Relaxed structures: Fd-3m Si(110) on R-3 Y6WO12(11-20)

5 cells of Si(110) on 2 of Y6WO12(11-20), with [1-11] along [0001]; the film is strained by +1.4% and −1.2% in the plane and +0.0% along its normal. The learned potential PET-MAD placed the film on the substrate, for up to three pairs of terminations. DFT then relaxed up to 6 Å on each side of the interface, with the rest of the substrate held and the rest of the film rigid, and the same atoms of each slab alone.

The interface (H10O96Si120W8Y48), relaxed in r2SCAN+rVV10:
282
Lattice="4.4848 8.139 0 -8.3522 8.139 0 0 0 57.6" pbc="T T F"
O -5.177 7.071 7.215
O 1.242 7.071 7.215
Y -4.294 9.079 7.221
Y 2.125 9.079 7.221
O -1.357 2.821 7.94
O -3.29 10.96 7.94
O -6.141 9.613 7.962
O 0.278 9.613 7.962
Y -7.148 7.634 8.104
Y -0.729 7.634 8.104
O -1.555 5.542 8.232
O -3.488 13.681 8.232
O -2.904 8.029 8.398
O 3.515 8.029 8.398
Y -3.838 5.819 8.506
Y 2.58 5.819 8.506
O 0.835 4.333 8.867
O -1.099 12.472 8.867
W -0.942 4.03 9.244
W -2.876 12.169 9.244
O -2.906 3.974 9.818
O -4.84 12.113 9.818
Y -6.392 10.443 10.046
Y 0.026 10.443 10.046
O -7.218 8.244 10.128
O -0.799 8.244 10.128
O -0.367 2.58 10.446
O -2.301 10.719 10.446
O -4.156 6.584 10.452
O 2.262 6.584 10.452
Y -2.91 8.498 10.766
Y 3.509 8.498 10.766
O -0.832 5.128 10.945
O -2.766 13.267 10.945
O -4.921 9.089 11.279
O 1.497 9.089 11.279
Y -6.097 7.112 11.597
Y 0.321 7.112 11.597
Y -3.167 5.057 11.844
Y -5.101 13.196 11.844
O -6.313 11.257 12.119
O 0.105 11.257 12.119
O -2.151 7.066 12.55
O -4.085 15.205 12.55
Y 0.025 3.763 12.698
Y -1.909 11.902 12.698
O -5.142 5.663 12.903
O 1.277 5.663 12.903
O -0.562 1.503 13.064
O -2.496 9.642 13.064
Y -4.873 9.998 13.315
Y 1.546 9.998 13.315
O -2.079 3.975 13.368
O -4.012 12.114 13.368
O -6.494 8.309 13.631
O -0.076 8.309 13.631
W 0 0 14.145
W -1.934 8.139 14.145
O -3.792 7.97 14.659
O 2.627 7.97 14.659
O 0.145 4.164 14.922
O -1.789 12.303 14.922
Y -5.413 6.28 14.975
Y 1.006 6.28 14.975
O -1.371 6.636 15.226
O -3.305 14.775 15.226
O -5.144 10.616 15.387
O 1.274 10.616 15.387
Y -1.959 4.377 15.592
Y -3.893 12.515 15.592
O 0.218 1.073 15.74
O -1.716 9.213 15.74
O -3.963 5.013 16.164
O 2.456 5.013 16.164
Y 1.284 3.069 16.422
Y -0.649 11.208 16.422
Y -4.185 9.14 16.736
Y 2.234 9.14 16.736
O -5.356 7.196 16.994
O 1.062 7.196 16.994
O -1.184 2.996 17.418
O -3.118 11.135 17.418
Y -7.36 7.832 17.567
Y -0.942 7.832 17.567
O -6.109 9.732 17.771
O 0.31 9.732 17.771
O -1.529 5.573 17.932
O -3.463 13.712 17.932
Y -3.906 5.929 18.183
Y 2.512 5.929 18.183
O -3.045 8.044 18.236
O 3.373 8.044 18.236
O 0.891 4.239 18.499
O -1.043 12.378 18.499
W -0.967 4.07 19.013
W -2.9 12.209 19.013
O -2.825 3.9 19.527
O -4.758 12.039 19.527
O -7.241 8.234 19.791
O -0.822 8.234 19.791
Y -6.38 10.349 19.843
Y 0.039 10.349 19.843
O -0.405 2.566 20.095
O -2.338 10.705 20.095
O -4.177 6.546 20.255
O 2.241 6.546 20.255
Y -2.926 8.446 20.46
Y 3.493 8.446 20.46
O -0.749 5.143 20.609
O -2.683 13.282 20.609
O -4.947 9.09 21.024
O 1.468 9.09 21.062
Y -6.131 7.144 21.284
Y 0.288 7.155 21.305
Y -3.203 5.1 21.604
Y -5.146 13.229 21.588
O -6.332 11.266 21.894
O 0.11 11.275 21.882
O -4.048 15.233 22.147
O -2.097 7.092 22.168
Y 0.009 3.75 22.388
Y -1.895 11.876 22.394
O -0.631 1.488 22.716
O -5.155 5.662 22.72
O 1.267 5.665 22.74
O -2.547 9.612 22.704
O -2.072 3.971 23.124
Y -4.869 9.917 23.074
Y 1.513 9.946 23.12
O -3.987 12.081 23.053
O -6.444 8.206 23.339
O -0.026 8.198 23.38
W 4.361 8.119 23.842
W -2.034 8.133 23.869
O -3.806 7.852 24.297
O 2.597 7.86 24.295
Y -5.614 6.487 24.629
O 0.143 4.228 24.728
Y 0.818 6.469 24.671
O -1.768 12.349 24.728
O -3.417 14.659 24.71
O -1.483 6.537 24.779
O -5.143 10.718 25.12
O 0.325 1.093 25.226
O -1.617 9.294 25.226
O 1.158 10.799 25.158
Y -3.931 12.547 25.158
Y -2.027 4.418 25.253
Y 1.312 2.888 25.857
Y -0.685 11.086 26.063
O 2.456 5.087 26.438
O -3.993 5.108 26.474
Si -0.577 7.277 27.791
Si -4.296 5.909 27.892
Si -2.114 14.536 27.916
Si -0.745 3.216 28.047
Si -3.069 12.364 28.049
Si -5.436 12.78 27.967
Si -2.798 7.625 28.375
Si 0.407 9.309 28.408
Si 2.645 9.402 28.579
Si 1.475 2.957 28.776
Si -3.582 4.746 29.937
Si 2.182 5.851 29.948
Si -0.142 6.359 29.971
Si -7.079 7.416 29.969
Si 3.45 7.825 30.038
Si -3.625 9.124 30.004
Si -0.255 10.837 30.04
Si -2.582 11.223 30.019
Si -1.255 4.3 30.081
Si -5.975 9.465 30.116
Si -4.199 5.875 31.927
Si -0.723 7.524 31.934
Si 2.734 9.121 31.926
Si 0.406 9.576 31.939
Si -5.515 12.813 31.918
Si -2.039 14.423 31.949
Si -0.617 3.028 31.951
Si -3.053 7.915 31.96
Si -6.634 10.76 31.983
Si -3.187 12.384 31.959
Si -1.242 4.249 33.87
Si -3.571 4.666 33.87
Si 2.223 5.877 33.87
Si -0.106 6.294 33.87
Si -7.15 7.505 33.87
Si 3.358 7.922 33.87
Si -3.686 9.132 33.87
Si -6.015 9.549 33.87
Si -0.221 10.76 33.87
Si -2.55 11.177 33.87
Si -0.617 3.038 35.79
Si -4.196 5.877 35.789
Si -0.731 7.505 35.789
Si -3.061 7.922 35.79
Si 2.733 9.132 35.789
Si 0.404 9.549 35.79
Si -6.64 10.76 35.789
Si -3.175 12.388 35.789
Si -5.504 12.805 35.79
Si -2.04 14.433 35.79
Si -1.242 4.249 37.709
Si -3.571 4.666 37.71
Si 2.223 5.877 37.709
Si -0.106 6.294 37.71
Si -7.15 7.505 37.709
Si 3.358 7.922 37.71
Si -3.686 9.132 37.709
Si -6.015 9.549 37.71
Si -0.221 10.76 37.709
Si -2.55 11.177 37.71
Si -0.617 3.038 39.629
Si -4.196 5.877 39.629
Si -0.731 7.505 39.629
Si -3.061 7.922 39.629
Si 2.733 9.132 39.629
Si 0.404 9.549 39.629
Si -6.64 10.76 39.629
Si -3.175 12.388 39.629
Si -5.504 12.805 39.629
Si -2.04 14.433 39.629
Si -1.242 4.249 41.549
Si -3.571 4.666 41.549
Si 2.223 5.877 41.549
Si -0.106 6.294 41.549
Si -7.15 7.505 41.549
Si 3.358 7.922 41.549
Si -3.686 9.132 41.549
Si -6.015 9.549 41.549
Si -0.221 10.76 41.549
Si -2.55 11.177 41.549
Si -0.617 3.038 43.469
Si -4.196 5.877 43.468
Si -0.731 7.505 43.468
Si -3.061 7.922 43.469
Si 2.733 9.132 43.468
Si 0.404 9.549 43.469
Si -6.64 10.76 43.468
Si -3.175 12.388 43.468
Si -5.504 12.805 43.469
Si -2.04 14.433 43.469
Si -1.242 4.256 45.379
Si -3.568 4.67 45.381
Si 2.222 5.884 45.379
Si -0.104 6.297 45.381
Si -7.15 7.512 45.379
Si 3.361 7.925 45.381
Si -3.686 9.139 45.379
Si -6.012 9.553 45.381
Si -0.222 10.767 45.379
Si -2.547 11.181 45.381
Si -0.612 3.045 47.291
Si -4.196 5.888 47.29
Si -0.731 7.516 47.29
Si -3.056 7.928 47.291
Si 2.733 9.144 47.29
Si 0.408 9.556 47.291
Si -6.64 10.772 47.29
Si -3.175 12.4 47.29
Si -5.5 12.812 47.291
Si -2.035 14.44 47.291
Si -1.25 4.272 49.184
Si -3.559 4.669 49.184
Si 2.214 5.9 49.184
Si -0.094 6.297 49.184
Si -7.158 7.528 49.184
Si 3.37 7.925 49.184
Si -3.694 9.155 49.184
Si -6.003 9.553 49.184
Si -0.23 10.783 49.184
Si -2.538 11.18 49.184
H -0.896 3.486 50.405
H 2.568 5.114 50.405
H -3.911 5.457 50.405
H -6.804 6.742 50.405
H -0.447 7.084 50.405
H -3.34 8.369 50.405
H 3.017 8.712 50.405
H 0.124 9.997 50.405
H -6.355 10.34 50.405
H -2.891 11.968 50.405

The strained slab of Fd-3m Si(110) alone (H10Si120), relaxed in r2SCAN+rVV10:
130
Lattice="4.4848 8.139 0 -8.3522 8.139 0 0 0 35.84" pbc="T T F"
Si -0.645 3.216 6.683
Si -6.553 6.471 6.683
Si -3.089 8.1 6.683
Si 0.376 9.727 6.682
Si -5.533 12.983 6.683
Si 1.582 3.012 7.379
Si -4.326 6.268 7.379
Si -0.861 7.896 7.379
Si 2.603 9.524 7.378
Si -3.305 12.779 7.379
Si -1.253 4.23 8.749
Si 2.211 5.858 8.749
Si -7.162 7.486 8.749
Si -3.697 9.114 8.749
Si -0.233 10.742 8.749
Si -3.566 4.631 8.808
Si -0.101 6.259 8.808
Si 3.363 7.887 8.808
Si -6.01 9.515 8.808
Si -2.545 11.142 8.808
Si -0.638 3.055 10.7
Si -4.217 5.892 10.72
Si -0.753 7.519 10.72
Si -3.082 7.939 10.7
Si 2.711 9.147 10.72
Si 0.382 9.566 10.7
Si -6.661 10.775 10.72
Si -3.197 12.403 10.72
Si -5.526 12.822 10.7
Si -2.061 14.45 10.7
Si -1.258 4.252 12.634
Si -3.587 4.669 12.635
Si 2.206 5.88 12.634
Si -0.123 6.297 12.635
Si -7.167 7.508 12.634
Si 3.341 7.925 12.635
Si -3.702 9.136 12.634
Si -6.031 9.553 12.635
Si -0.238 10.763 12.634
Si -2.567 11.18 12.635
Si -0.633 3.041 14.555
Si -4.212 5.88 14.554
Si -0.748 7.508 14.554
Si -3.077 7.925 14.555
Si 2.716 9.136 14.554
Si 0.387 9.553 14.555
Si -6.656 10.763 14.554
Si -3.192 12.391 14.554
Si -5.521 12.808 14.555
Si -2.057 14.436 14.555
Si -1.258 4.252 16.474
Si -3.587 4.669 16.475
Si 2.206 5.88 16.474
Si -0.123 6.297 16.475
Si -7.167 7.508 16.474
Si 3.341 7.925 16.475
Si -3.702 9.136 16.474
Si -6.031 9.553 16.475
Si -0.238 10.763 16.474
Si -2.567 11.18 16.475
Si -0.633 3.041 18.394
Si -4.212 5.88 18.394
Si -0.748 7.508 18.394
Si -3.077 7.925 18.394
Si 2.716 9.136 18.394
Si 0.387 9.553 18.394
Si -6.656 10.763 18.394
Si -3.192 12.391 18.394
Si -5.521 12.808 18.394
Si -2.057 14.436 18.394
Si -1.258 4.252 20.314
Si -3.587 4.669 20.314
Si 2.206 5.88 20.314
Si -0.123 6.297 20.314
Si -7.167 7.508 20.314
Si 3.341 7.925 20.314
Si -3.702 9.136 20.314
Si -6.031 9.553 20.314
Si -0.238 10.763 20.314
Si -2.567 11.18 20.314
Si -0.633 3.041 22.234
Si -4.212 5.88 22.233
Si -0.748 7.508 22.233
Si -3.077 7.925 22.234
Si 2.716 9.136 22.233
Si 0.387 9.553 22.234
Si -6.656 10.763 22.233
Si -3.192 12.391 22.233
Si -5.521 12.808 22.234
Si -2.057 14.436 22.234
Si -1.259 4.259 24.144
Si -3.585 4.673 24.146
Si 2.206 5.887 24.144
Si -0.12 6.3 24.146
Si -7.167 7.515 24.144
Si 3.344 7.928 24.146
Si -3.703 9.143 24.144
Si -6.029 9.556 24.146
Si -0.238 10.77 24.144
Si -2.564 11.184 24.146
Si -0.629 3.048 26.056
Si -4.213 5.891 26.055
Si -0.748 7.519 26.055
Si -3.073 7.931 26.056
Si 2.716 9.147 26.055
Si 0.392 9.559 26.056
Si -6.656 10.775 26.055
Si -3.192 12.403 26.055
Si -5.516 12.815 26.056
Si -2.052 14.443 26.056
Si -1.267 4.275 27.949
Si -3.575 4.672 27.949
Si 2.197 5.903 27.949
Si -0.111 6.3 27.949
Si -7.175 7.531 27.949
Si 3.353 7.928 27.949
Si -3.711 9.159 27.949
Si -6.019 9.556 27.949
Si -0.246 10.786 27.949
Si -2.555 11.183 27.949
H -0.913 3.489 29.17
H 2.552 5.117 29.17
H -3.928 5.46 29.169
H -6.821 6.745 29.17
H -0.464 7.087 29.169
H -3.357 8.372 29.17
H 3.001 8.715 29.169
H 0.108 10 29.17
H -6.372 10.343 29.169
H -2.908 11.971 29.169
